Relaxed crystal structures

Mn2CoSn (Imm2), relaxed in r2SCAN:
{"group": "Imm2", "cell": {"a": 3.53, "b": 4.175, "c": 8.188}, "sites": [["Mn", "2a", 0, 0, 0], ["Mn", "2b", 0, 0.5, 0.2531], ["Co", "2a", 0, 0, 0.515], ["Sn", "2b", 0, 0.5, 0.7606]]}

TiCoZn2 (I4/mmm), relaxed in r2SCAN:
{"group": "I4/mmm", "cell": {"a": 4.377, "c": 5.564}, "sites": [["Ti", "2a", 0, 0, 0], ["Co", "2b", 0, 0, 0.5], ["Zn", "4d", 0, 0.5, 0.25]]}

TiCoZn2 (F-43m), relaxed in r2SCAN:
{"group": "F-43m", "cell": {"a": 5.982}, "sites": [["Ti", "4a", 0, 0, 0], ["Zn", "4b", 0.5, 0.5, 0.5], ["Co", "4c", 0.25, 0.25, 0.25], ["Zn", "4d", 0.75, 0.75, 0.75]]}

SrCoGe2 (Cmcm), relaxed in r2SCAN:
{"group": "Cmcm", "cell": {"a": 4.455, "b": 16.878, "c": 4.193}, "sites": [["Sr", "4c", 0, 0.1062, 0.25], ["Co", "4c", 0, 0.316, 0.25], ["Ge", "4c", 0, 0.454, 0.25], ["Ge", "4c", 0, 0.75, 0.25]]}

LaCoSn2 (Cmcm), relaxed in r2SCAN:
{"group": "Cmcm", "cell": {"a": 4.528, "b": 18.648, "c": 4.523}, "sites": [["La", "4c", 0, 0.1126, 0.25], ["Co", "4c", 0, 0.321, 0.25], ["Sn", "4c", 0, 0.454, 0.25], ["Sn", "4c", 0, 0.7499, 0.25]]}

CeCoSn2 (P21/m), relaxed in r2SCAN:
{"group": "P2_1/m", "cell": {"a": 4.483, "b": 4.485, "c": 9.502, "beta": 102.32}, "sites": [["Ce", "2e", 0.1401, 0.25, 0.2267], ["Co", "2e", 0.3245, 0.25, 0.6434], ["Sn", "2e", 0.4033, 0.25, 0.9087], ["Sn", "2e", 0.7562, 0.25, 0.4998]]}

CaCoSi2 (Cmcm), relaxed in r2SCAN:
{"group": "Cmcm", "cell": {"a": 3.988, "b": 17.071, "c": 3.887}, "sites": [["Ca", "4c", 0, 0.108, 0.25], ["Si", "4c", 0, 0.3159, 0.25], ["Si", "4c", 0, 0.4622, 0.25], ["Co", "4c", 0, 0.7493, 0.25]]}

CaCoSi2 (R-3m), relaxed in r2SCAN:
{"group": "R-3m", "cell": {"a": 3.869, "c": 15.853}, "sites": [["Ca", "3a", 0, 0, 0], ["Co", "3b", 0, 0, 0.5], ["Si", "6c", 0, 0, 0.2038]]}

CaCoSi2 (Pbcm), relaxed in r2SCAN:
{"group": "Pbcm", "cell": {"a": 4.361, "b": 15.397, "c": 3.912}, "sites": [["Ca", "4d", 0.7099, 0.8497, 0.25], ["Co", "4d", 0.8375, 0.0526, 0.25], ["Si", "4d", 0.804, 0.2023, 0.25], ["Si", "4d", 0.326, 0.0049, 0.25]]}
